Relaxed surfaces of Sc2LuN (P63/mmc)

Miller indices refer to the conventional cell with roughly a = 3.3 Å, c = 16.1 Å. A slab's termination, or an adsorbate's site, needn't be the most stable one. Unless it was free, the lattice is the bulk crystal's, which may come from another functional.

A (0001) slab (2 Lu, 2 N and 4 Sc atoms, net moment 0.1 μB), relaxed in r2SCAN with the first 3 atoms held:
8
Lattice="3.2652 0 0 -1.6326 2.8278 0 0 0 28.7174" pbc="T T F"
N 0 0 11.707
Sc 0 1.885 12.923
Lu 0 0 15.795
Lu 0 0 7.601
Sc 1.633 0.943 10.495
Sc 0 1.885 18.651
N 0 0 19.9
Sc 1.633 0.943 21.064

A (10-12) slab (8 Lu, 8 N and 16 Sc atoms), relaxed in r2SCAN:
32
Lattice="3.2652 0 0 0 17.2999 0 0 0 25.9296" pbc="T T F"
Lu 0 11.595 7.58
Sc 1.633 14.512 7.803
Sc 0 8.311 8.631
N 0 15.284 8.99
N 1.633 6.953 9.105
Sc 0 5.517 9.546
Lu 0 2.121 10.052
Sc 1.633 16.22 10.196
Lu 1.633 10.663 10.364
Sc 0 13.597 10.393
Sc 1.633 7.427 11.28
N 1.633 14.504 11.639
N 0 5.938 11.672
Sc 1.633 4.448 12.046
Lu 1.633 1.075 12.741
Sc 0 15.371 12.875
Sc 1.633 12.758 13.052
Lu 0 9.754 13.187
Sc 0 6.381 13.887
N 1.633 4.891 14.26
N 0 13.625 14.288
Sc 0 3.401 14.651
Sc 1.633 14.531 15.534
Lu 0 0.165 15.564
Sc 0 11.908 15.732
Lu 1.633 8.71 15.876
Sc 1.633 5.309 16.388
N 0 3.872 16.826
N 1.633 12.845 16.937
Sc 1.633 2.514 17.299
Sc 0 13.617 18.124
Lu 1.633 16.534 18.348

A (10-10) slab (8 Lu, 8 N and 16 Sc atoms), relaxed in r2SCAN:
32
Lattice="3.2652 0 0 0 16.3493 0 0 0 25.6085" pbc="T T F"
Sc 0 9.35 7.793
Sc 0 15.174 7.793
Lu 1.633 4.087 8.434
Lu 1.633 12.262 8.458
N 1.633 8.241 8.645
N 1.633 16.283 8.645
Sc 0 1.188 9.515
Sc 0 6.987 9.515
Sc 1.633 9.421 10.503
Sc 1.633 15.103 10.503
Lu 0 4.087 11.27
N 0 0.01 11.415
N 0 8.164 11.415
Lu 0 12.262 11.386
Sc 1.633 1.222 12.317
Sc 1.633 6.953 12.317
Sc 0 9.397 13.292
Sc 0 15.127 13.292
Lu 1.633 4.087 14.22
N 1.633 8.185 14.194
N 1.633 16.339 14.194
Lu 1.633 12.262 14.336
Sc 0 1.246 15.106
Sc 0 6.928 15.106
Sc 1.633 9.363 16.094
Sc 1.633 15.161 16.094
N 0 0.065 16.964
N 0 8.109 16.964
Lu 0 4.087 17.149
Lu 0 12.262 17.17
Sc 1.633 1.176 17.816
Sc 1.633 6.999 17.816

A (10-11) slab (8 Lu, 8 N and 16 Sc atoms, net moment 0.8 μB), relaxed in r2SCAN with the first 12 atoms held:
32
Lattice="3.2652 0 0 1.6326 16.5921 0 0 0 26.85" pbc="T T F"
N 3.265 15.146 11.542
Lu 1.633 2.582 12.239
Sc 3.265 7.968 12.214
Sc 1.633 16.183 12.678
N 1.633 6.609 12.936
Sc 3.265 13.627 13.193
Lu 1.633 10.637 13.632
Sc 3.265 5.251 13.657
N 1.633 14.664 14.329
Lu 3.265 2.1 15.025
Sc 1.633 7.486 15
Sc 3.265 15.701 15.465
Sc 3.265 14.499 7.77
Lu 1.633 11.578 7.925
N 1.633 15.441 8.817
Lu 3.265 3.012 9.427
Sc 1.633 8.373 9.497
Sc 3.265 16.577 9.871
N 3.265 7.119 10.187
Sc 1.633 14.019 10.469
Lu 3.265 11.068 10.76
Sc 1.633 5.743 10.881
N 3.265 6.122 15.682
Sc 1.633 13.131 15.946
Sc 1.633 4.703 16.353
Lu 3.265 10.1 16.504
N 3.265 14.176 17.065
Sc 3.265 6.91 17.688
Lu 1.633 1.586 17.942
Sc 1.633 15.107 18.092
N 1.633 5.576 18.405
Sc 3.265 4.331 19.069
